Relaxed structures from a DFT study of cyclo[CH(SiH3)CHCHCHCH] adsorbed on Si-terminated C54-TiSi2(111)

They can include metastable forms and reference structures, such as a clean host or a free molecule. Learned potentials proposed many of the starting structures, and made any amorphous part.

A slab (C5H8Si49Ti24), relaxed in rev-vdW-DF2 with the first 30 atoms held:
86
Lattice="11.8869 0 0 -3.2621 11.4608 0 0 0 25" pbc="T T F"
Si 0.07 2.651 6
Si 6.014 2.651 6
Si 2.945 6.471 6
Si 8.889 6.471 6
Si -0.123 10.292 6
Si 5.82 10.292 6
Si 3.042 1.896 6.934
Si 8.986 1.896 6.934
Si -0.026 5.716 6.934
Si 5.917 5.716 6.934
Si 2.849 9.536 6.934
Si 8.792 9.536 6.934
Ti 5.072 0.384 7.256
Ti 11.016 0.384 7.256
Ti 2.004 4.204 7.256
Ti 7.947 4.204 7.256
Ti -1.065 8.024 7.256
Ti 4.879 8.024 7.256
Ti -0.968 3.448 8.19
Ti 4.975 3.448 8.19
Ti 1.907 7.269 8.19
Ti 7.85 7.269 8.19
Ti -1.162 11.089 8.19
Ti 4.782 11.089 8.19
Si 1.062 1.936 8.512
Si 7.005 1.936 8.512
Si 3.937 5.757 8.512
Si 9.88 5.757 8.512
Si 0.868 9.577 8.512
Si 6.812 9.577 8.512
Si 9.918 1.212 9.45
Si 3.797 8.85 9.448
Si 3.988 1.202 9.472
Si 0.938 5.024 9.459
Si 6.869 5.033 9.452
Si -2.141 8.854 9.476
Si 2.927 3.446 9.736
Si 8.86 3.459 9.732
Si -0.146 7.263 9.727
Si 5.792 7.273 9.717
Si 2.734 11.099 9.719
Si 8.654 11.104 9.782
Si -0.07 2.671 10.513
Si 5.9 2.702 10.547
Si 2.823 6.52 10.547
Si 8.763 6.529 10.545
Si -0.227 10.326 10.479
Si 5.696 10.37 10.586
Ti 7.937 1.194 11.113
Ti -1.076 5 11.109
Ti 4.869 5.002 11.126
Ti 1.808 8.834 11.135
Ti 7.746 8.858 11.15
Ti 1.98 1.144 11.194
Ti 4.983 0.442 11.897
Ti 1.89 4.275 11.889
Ti 7.788 4.281 11.895
Ti -1.199 8.084 11.887
Ti 4.722 8.054 11.87
Ti 10.825 0.45 11.975
Si 0.75 6.568 12.237
Si 6.702 6.58 12.24
Si 3.764 10.405 12.247
Si 3.816 2.729 12.26
Si 9.731 2.776 12.27
Si 0.173 2.707 12.84
Si -2.472 10.222 12.765
Si -0.054 10.312 12.788
Si 6.159 2.612 12.911
Si 3.081 6.424 12.921
Si 9.047 6.412 12.902
Si 6.051 9.947 13.035
H 7.925 8.454 14.57
C -2.879 10.387 14.696
C 11.616 0.265 14.843
C 10.264 0.162 14.918
H 0.298 1.19 14.932
C 6.568 10.185 14.881
H 9.566 0.996 15.008
C 7.888 9.406 15.135
H -1.938 10.286 15.261
H 5.733 9.935 15.555
Si 8.072 8.951 16.966
H 9.375 8.252 17.174
H 6.949 8.054 17.374
H 8.04 10.188 17.802

A slab (C5H8Si49Ti24), relaxed in rev-vdW-DF2 with the first 30 atoms held:
86
Lattice="11.8869 0 0 -3.2621 11.4608 0 0 0 25" pbc="T T F"
Si 0.07 2.651 6
Si 6.014 2.651 6
Si 2.945 6.471 6
Si 8.889 6.471 6
Si -0.123 10.292 6
Si 5.82 10.292 6
Si 3.042 1.896 6.934
Si 8.986 1.896 6.934
Si -0.026 5.716 6.934
Si 5.917 5.716 6.934
Si 2.849 9.536 6.934
Si 8.792 9.536 6.934
Ti 5.072 0.384 7.256
Ti 11.016 0.384 7.256
Ti 2.004 4.204 7.256
Ti 7.947 4.204 7.256
Ti -1.065 8.024 7.256
Ti 4.879 8.024 7.256
Ti -0.968 3.448 8.19
Ti 4.975 3.448 8.19
Ti 1.907 7.269 8.19
Ti 7.85 7.269 8.19
Ti -1.162 11.089 8.19
Ti 4.782 11.089 8.19
Si 1.062 1.936 8.512
Si 7.005 1.936 8.512
Si 3.937 5.757 8.512
Si 9.88 5.757 8.512
Si 0.868 9.577 8.512
Si 6.812 9.577 8.512
Si -2.162 8.87 9.441
Si 3.993 1.213 9.456
Si 9.939 1.211 9.458
Si 0.923 5.035 9.46
Si 6.868 5.027 9.454
Si 3.802 8.855 9.455
Si 8.86 3.448 9.728
Si 2.921 3.456 9.738
Si -0.171 7.289 9.735
Si 5.799 7.277 9.736
Si 2.729 11.095 9.725
Si 8.67 11.105 9.741
Si -0.046 2.693 10.548
Si 5.89 2.699 10.543
Si 2.853 6.54 10.536
Si 8.772 6.542 10.506
Si -0.257 10.335 10.516
Si 5.698 10.343 10.543
Ti 1.994 1.176 11.138
Ti 7.936 1.184 11.12
Ti -1.088 4.994 11.121
Ti 4.871 5.004 11.132
Ti 1.802 8.837 11.141
Ti 7.732 8.824 11.131
Ti 10.866 0.445 11.902
Ti 4.943 0.464 11.878
Ti 1.871 4.257 11.907
Ti 7.793 4.256 11.893
Ti 4.73 8.095 11.892
Ti -1.18 8.077 12.009
Si 0.773 6.537 12.163
Si 3.817 2.746 12.264
Si 9.752 2.745 12.254
Si 6.668 6.573 12.275
Si -2.335 10.39 12.272
Si 3.617 10.399 12.264
Si 8.988 6.368 12.829
Si 0.197 2.62 12.91
Si 6.154 2.601 12.908
Si 3.087 6.416 12.902
Si 5.954 10.245 12.905
Si 0.01 10.32 12.869
H -0.428 7.7 13.7
Si -1.511 7.769 14.893
H 9.162 8.627 15.045
H -1.774 6.367 15.355
H 2.031 10.781 15.399
H 3.051 8.302 15.626
C 1.458 9.895 15.671
C 2.007 8.563 15.798
C 0.114 9.855 15.93
H -0.574 10.7 15.959
C 1.009 7.702 16.154
C -0.27 8.451 16.219
H 1.103 6.631 16.326
H -0.855 8.31 17.146

A slab (C5H8Si49Ti24), relaxed in rev-vdW-DF2 with the first 30 atoms held:
86
Lattice="11.8869 0 0 -3.2621 11.4608 0 0 0 25" pbc="T T F"
Si 0.07 2.651 6
Si 6.014 2.651 6
Si 2.945 6.471 6
Si 8.889 6.471 6
Si -0.123 10.292 6
Si 5.82 10.292 6
Si 3.042 1.896 6.934
Si 8.986 1.896 6.934
Si -0.026 5.716 6.934
Si 5.917 5.716 6.934
Si 2.849 9.536 6.934
Si 8.792 9.536 6.934
Ti 5.072 0.384 7.256
Ti 11.016 0.384 7.256
Ti 2.004 4.204 7.256
Ti 7.947 4.204 7.256
Ti -1.065 8.024 7.256
Ti 4.879 8.024 7.256
Ti -0.968 3.448 8.19
Ti 4.975 3.448 8.19
Ti 1.907 7.269 8.19
Ti 7.85 7.269 8.19
Ti -1.162 11.089 8.19
Ti 4.782 11.089 8.19
Si 1.062 1.936 8.512
Si 7.005 1.936 8.512
Si 3.937 5.757 8.512
Si 9.88 5.757 8.512
Si 0.868 9.577 8.512
Si 6.812 9.577 8.512
Si 3.997 1.21 9.455
Si 9.939 1.214 9.46
Si 0.93 5.032 9.457
Si 6.866 5.034 9.458
Si -2.14 8.85 9.458
Si 3.806 8.85 9.459
Si 2.922 3.455 9.736
Si 8.853 3.459 9.726
Si -0.147 7.273 9.734
Si 5.797 7.276 9.74
Si 2.725 11.088 9.73
Si 8.67 11.092 9.737
Si -0.038 2.709 10.546
Si 5.883 2.704 10.521
Si 2.831 6.521 10.543
Si 8.767 6.523 10.534
Si -0.243 10.34 10.542
Si 5.7 10.346 10.547
Ti 1.996 1.182 11.127
Ti 7.926 1.189 11.13
Ti -1.074 5.01 11.128
Ti 4.871 5 11.134
Ti 1.801 8.822 11.125
Ti 7.744 8.826 11.131
Ti 4.925 0.443 11.89
Ti 10.874 0.443 11.902
Ti 1.857 4.265 11.902
Ti 7.803 4.263 11.923
Ti -1.201 8.096 11.896
Ti 4.732 8.089 11.904
Si 9.783 2.752 12.185
Si 3.812 2.747 12.274
Si 0.743 6.571 12.263
Si 6.681 6.572 12.274
Si -2.324 10.39 12.267
Si 3.619 10.391 12.259
Si 0.218 2.585 12.911
Si 6.133 2.587 12.887
Si 3.079 6.421 12.904
Si 9.019 6.446 12.885
Si 5.96 10.238 12.909
Si 0.013 10.25 12.905
H 8.622 1.348 14.549
H 9.594 3.797 15.2
C 8.263 1.953 15.403
C 8.596 3.399 15.376
H 6.209 1.011 15.733
C 6.802 1.922 15.663
C 7.476 4.115 15.715
H 7.42 5.196 15.835
C 6.372 3.205 15.899
H 5.359 3.498 16.171
H 10.629 1.299 16.704
Si 9.157 1.176 16.91
H 5.53 11.192 16.988
H 8.738 1.888 18.148

A slab (C5H8Si49Ti24), relaxed in rev-vdW-DF2 with the first 30 atoms held:
86
Lattice="11.8869 0 0 -3.2621 11.4608 0 0 0 25" pbc="T T F"
Si 0.07 2.651 6
Si 6.014 2.651 6
Si 2.945 6.471 6
Si 8.889 6.471 6
Si -0.123 10.292 6
Si 5.82 10.292 6
Si 3.042 1.896 6.934
Si 8.986 1.896 6.934
Si -0.026 5.716 6.934
Si 5.917 5.716 6.934
Si 2.849 9.536 6.934
Si 8.792 9.536 6.934
Ti 5.072 0.384 7.256
Ti 11.016 0.384 7.256
Ti 2.004 4.204 7.256
Ti 7.947 4.204 7.256
Ti -1.065 8.024 7.256
Ti 4.879 8.024 7.256
Ti -0.968 3.448 8.19
Ti 4.975 3.448 8.19
Ti 1.907 7.269 8.19
Ti 7.85 7.269 8.19
Ti -1.162 11.089 8.19
Ti 4.782 11.089 8.19
Si 1.062 1.936 8.512
Si 7.005 1.936 8.512
Si 3.937 5.757 8.512
Si 9.88 5.757 8.512
Si 0.868 9.577 8.512
Si 6.812 9.577 8.512
Si -2.148 8.859 9.447
Si 3.999 1.206 9.461
Si 9.94 1.212 9.457
Si 0.933 5.034 9.474
Si 6.871 5.029 9.462
Si 3.796 8.851 9.455
Si 2.925 3.446 9.729
Si 8.863 3.453 9.735
Si -0.163 7.275 9.736
Si 5.804 7.273 9.73
Si 2.726 11.092 9.736
Si 8.67 11.098 9.735
Si -0.054 2.701 10.534
Si 5.894 2.71 10.55
Si 2.845 6.526 10.52
Si 8.776 6.519 10.537
Si -0.243 10.331 10.536
Si 5.705 10.345 10.541
Ti 1.99 1.176 11.135
Ti 7.936 1.187 11.124
Ti -1.063 5.017 11.137
Ti 1.8 8.811 11.141
Ti 7.749 8.819 11.115
Ti 4.854 5.017 11.155
Ti 4.939 0.444 11.902
Ti 10.863 0.451 11.899
Ti 1.876 4.271 11.882
Ti 7.797 4.265 11.9
Ti -1.224 8.084 11.895
Ti 4.745 8.095 11.869
Si 3.821 2.741 12.242
Si 9.754 2.76 12.263
Si 6.68 6.571 12.271
Si -2.34 10.385 12.268
Si 3.613 10.38 12.27
Si 0.705 6.528 12.571
Si 0.203 2.62 12.886
Si 6.155 2.589 12.915
Si 3.149 6.376 12.943
Si 9.011 6.414 12.894
Si 5.955 10.242 12.903
Si -0.007 10.261 12.887
H 1.977 8.492 14.397
C 0.545 6.815 14.629
H -0.44 7.243 14.855
C 2.869 6.548 14.975
C 0.827 5.456 15.139
C 1.779 7.624 15.054
H 0.071 4.681 15.261
C 2.169 5.306 15.344
H 3.847 6.756 15.427
H 2.67 4.382 15.632
Si 1.588 8.348 16.808
H 0.463 9.332 16.787
H 2.852 9.055 17.176
H 1.299 7.286 17.814

A slab (C5H8Si49Ti24), relaxed in rev-vdW-DF2 with the first 30 atoms held:
86
Lattice="11.8869 0 0 -3.2621 11.4608 0 0 0 25" pbc="T T F"
Si 0.07 2.651 6
Si 6.014 2.651 6
Si 2.945 6.471 6
Si 8.889 6.471 6
Si -0.123 10.292 6
Si 5.82 10.292 6
Si 3.042 1.896 6.934
Si 8.986 1.896 6.934
Si -0.026 5.716 6.934
Si 5.917 5.716 6.934
Si 2.849 9.536 6.934
Si 8.792 9.536 6.934
Ti 5.072 0.384 7.256
Ti 11.016 0.384 7.256
Ti 2.004 4.204 7.256
Ti 7.947 4.204 7.256
Ti -1.065 8.024 7.256
Ti 4.879 8.024 7.256
Ti -0.968 3.448 8.19
Ti 4.975 3.448 8.19
Ti 1.907 7.269 8.19
Ti 7.85 7.269 8.19
Ti -1.162 11.089 8.19
Ti 4.782 11.089 8.19
Si 1.062 1.936 8.512
Si 7.005 1.936 8.512
Si 3.937 5.757 8.512
Si 9.88 5.757 8.512
Si 0.868 9.577 8.512
Si 6.812 9.577 8.512
Si 3.792 8.877 9.45
Si 3.989 1.212 9.454
Si 9.936 1.211 9.455
Si 0.919 5.022 9.455
Si 6.868 5.032 9.455
Si -2.14 8.854 9.452
Si 2.911 3.453 9.726
Si 8.867 3.456 9.738
Si -0.145 7.273 9.726
Si 5.781 7.28 9.747
Si 2.726 11.105 9.727
Si 8.672 11.097 9.729
Si -0.063 2.697 10.547
Si 5.901 2.688 10.543
Si 8.794 6.528 10.524
Si 2.834 6.563 10.531
Si -0.259 10.346 10.533
Si 5.712 10.332 10.534
Ti 1.986 1.184 11.124
Ti 7.934 1.169 11.133
Ti -1.072 5.006 11.143
Ti 4.853 4.989 11.106
Ti 1.77 8.84 11.11
Ti 7.763 8.824 11.123
Ti 10.871 0.443 11.885
Ti 4.919 0.45 11.879
Ti 1.852 4.241 11.909
Ti 7.814 4.26 11.901
Ti -1.202 8.092 11.885
Ti 4.777 8.107 12.012
Si 3.809 2.732 12.239
Si 6.672 6.532 12.206
Si 9.754 2.737 12.272
Si 0.775 6.594 12.251
Si -2.338 10.388 12.284
Si 3.586 10.386 12.253
Si 3.113 6.271 12.838
Si 0.203 2.588 12.911
Si 6.135 2.627 12.906
Si 9.006 6.439 12.886
Si 0.001 10.258 12.888
Si 5.913 10.33 12.927
H 3.914 7.515 13.589
Si 5.869 7.839 14.485
H 7.325 8.124 14.755
H 5.61 6.484 15.106
H 7.76 0.817 15.24
H 2.255 10.785 15.324
C 4.463 11.209 15.448
C 3.264 10.409 15.49
C 5.55 10.398 15.691
C 3.607 9.112 15.783
H 6.586 10.713 15.807
H 2.921 8.273 15.897
C 5.072 9.012 15.882
H 5.47 8.482 16.762
